Relaxed surfaces of Ti3NbC4 (Cmmm)

Miller indices refer to the conventional cell with roughly a = 6.2 Å, b = 8.8 Å, c = 3.1 Å. A slab's termination, or an adsorbate's site, needn't be the most stable one. Unless it was free, the lattice is the bulk crystal's, which may come from another functional.

A (201) slab (16 C, 4 Nb and 12 Ti atoms), relaxed in r2SCAN:
32
Lattice="6.1777 0 0 0.0104 6.1777 0 0 0 21.37" pbc="T T F"
C 1.558 1.556 7.371
C 4.63 1.556 7.391
C 1.563 4.627 7.391
C 4.634 4.627 7.361
Nb 0.01 0.01 7.505
Ti 3.086 0.009 7.503
Ti 0.014 3.086 7.503
Ti 3.09 3.085 7.503
C 0.016 0.016 9.577
C 3.078 0.013 9.584
Ti 4.634 1.549 9.613
Ti 1.553 1.55 9.623
C 0.019 3.078 9.584
C 3.081 3.076 9.562
Ti 1.557 4.631 9.613
Nb 4.637 4.629 9.613
Ti 6.184 6.174 11.747
C 1.533 1.53 11.793
C 4.648 1.533 11.786
Nb 3.1 3.095 11.757
Ti 6.18 3.093 11.757
C 1.541 4.646 11.786
C 4.656 4.648 11.808
Ti 3.103 6.175 11.757
Nb 1.539 1.536 13.865
Ti 4.64 1.537 13.867
Ti 1.545 4.638 13.867
Ti 4.647 4.639 13.867
C 3.102 3.097 14.009
C 6.174 3.097 13.979
C 3.107 6.168 13.979
C 6.179 6.168 13.999

A (201) slab with H added as an adsorbate (16 C, 1 H, 4 Nb and 12 Ti atoms), relaxed in r2SCAN with the first 16 atoms held:
33
Lattice="6.1777 0 0 0.0104 6.1777 0 0 0 21.37" pbc="T T F"
C 1.558 1.556 6.121
C 4.63 1.556 6.141
C 1.563 4.627 6.141
C 4.634 4.627 6.111
Nb 0.01 0.01 6.255
Ti 3.086 0.009 6.253
Ti 0.014 3.086 6.253
Ti 3.09 3.085 6.253
C 0.016 0.016 8.327
C 3.078 0.013 8.334
C 0.019 3.078 8.334
C 3.081 3.076 8.312
Ti 4.634 1.549 8.363
Ti 1.553 1.55 8.373
Ti 1.557 4.631 8.363
Nb 4.637 4.629 8.363
C 1.532 1.531 10.549
C 4.644 1.533 10.545
Nb 3.101 3.097 10.503
Ti 6.181 3.094 10.482
C 1.541 4.653 10.545
Ti 3.107 6.173 10.503
Ti 6.182 6.175 10.495
C 4.654 4.654 10.564
Nb 1.503 1.575 12.603
Ti 4.655 1.574 12.601
Ti 1.513 4.625 12.6
Ti 4.665 4.619 12.599
C 6.163 0.003 12.744
C 6.166 3.109 12.737
C 3.093 3.104 12.76
C 3.104 6.175 12.806
H 3.328 5.934 13.878

A (010) slab (8 C, 2 Nb and 6 Ti atoms), relaxed in r2SCAN with the first 8 atoms held:
16
Lattice="3.0933 0 0 0 6.1791 0 0 0 21.3413" pbc="T T F"
C 0 0 6.129
C 0 3.09 6.136
Ti 1.547 1.56 6.243
Ti 1.547 4.619 6.243
Nb 0 0 8.337
C 1.547 1.567 8.337
Ti 0 3.09 8.337
C 1.547 4.612 8.337
C 0 0 10.547
Ti 1.547 1.535 10.488
C 0 3.09 10.534
Ti 1.547 4.644 10.488
Ti 0 0 12.601
Nb 0 3.09 12.593
C 1.547 1.525 12.736
C 1.547 4.654 12.736

A (010) slab (8 C, 2 Nb and 6 Ti atoms), relaxed in r2SCAN with the first 8 atoms held:
16
Lattice="3.0933 0 0 0 6.1791 0 0 0 21.3413" pbc="T T F"
C 1.547 1.527 6.103
C 1.547 4.652 6.103
Ti 0 0 6.243
Nb 0 3.09 6.249
C 0 0 8.308
Ti 1.547 1.545 8.322
C 0 3.09 8.337
Ti 1.547 4.634 8.322
Nb 0 0 10.489
C 1.547 1.57 10.509
Ti 0 3.09 10.485
C 1.547 4.609 10.509
Ti 1.547 1.56 12.595
Ti 1.547 4.619 12.595
C 0 0 12.706
C 0 3.09 12.701

A (010) slab with H added as an adsorbate (16 C, 1 H, 4 Nb and 12 Ti atoms), relaxed in r2SCAN with the first 16 atoms held:
33
Lattice="-6.1866 0 0 -3.0933 -6.1791 0 0 0 21.3413" pbc="T T F"
C -7.733 -4.652 6.103
C -4.64 -4.652 6.103
C -4.64 -1.527 6.103
C -1.547 -1.527 6.103
Nb -6.187 -3.09 6.249
Nb -3.093 -3.09 6.249
Ti -3.093 0 6.243
Ti 0 0 6.243
Ti -7.733 -4.634 8.322
Ti -4.64 -4.634 8.322
C -6.187 -3.09 8.337
C -3.093 -3.09 8.337
Ti -4.64 -1.545 8.322
Ti -1.547 -1.545 8.322
C -3.093 0 8.308
C 0 0 8.308
Nb -3.093 -6.173 10.467
C -7.735 -4.605 10.516
C -4.638 -4.605 10.516
Ti -6.187 -3.088 10.479
Ti -3.093 -3.09 10.483
C -4.638 -1.573 10.517
C -1.549 -1.573 10.517
Nb -3.093 -0.006 10.467
Ti -7.697 -4.647 12.578
Ti -4.676 -4.647 12.578
Ti -4.676 -1.528 12.58
Ti -1.511 -1.528 12.58
C -6.187 -6.16 12.712
C -6.187 -3.086 12.699
C -6.187 -0.011 12.716
C -3.093 -3.082 12.764
H -3.093 -3.175 13.879

A (010) slab with H added as an adsorbate (16 C, 1 H, 4 Nb and 12 Ti atoms), relaxed in r2SCAN with the first 16 atoms held:
33
Lattice="-6.1866 0 0 -3.0933 -6.1791 0 0 0 21.3413" pbc="T T F"
C -6.187 -3.09 6.136
C -3.093 -3.09 6.136
C -3.093 0 6.129
C 0 0 6.129
Ti -7.733 -4.619 6.243
Ti -4.64 -4.619 6.243
Ti -4.64 -1.56 6.243
Ti -1.547 -1.56 6.243
C -7.733 -4.612 8.337
C -4.64 -4.612 8.337
Ti -6.187 -3.09 8.337
Ti -3.093 -3.09 8.337
C -4.64 -1.567 8.337
C -1.547 -1.567 8.337
Nb -3.093 0 8.337
Nb 0 0 8.337
Ti -7.733 -4.652 10.483
Ti -4.64 -4.638 10.485
C -6.189 -3.089 10.536
C -3.091 -3.089 10.536
Ti -4.64 -1.528 10.477
Ti -1.547 -1.541 10.476
C -6.19 -6.173 10.55
C -3.09 -6.173 10.55
Nb -6.161 -3.055 12.58
Nb -3.119 -3.055 12.58
Ti -3.059 -0.01 12.58
Ti -0.034 -0.01 12.58
C -4.64 -4.64 12.714
C -1.547 -1.493 12.713
C -4.64 -1.533 12.752
C -7.733 -4.633 12.861
H -7.733 -5.144 13.862
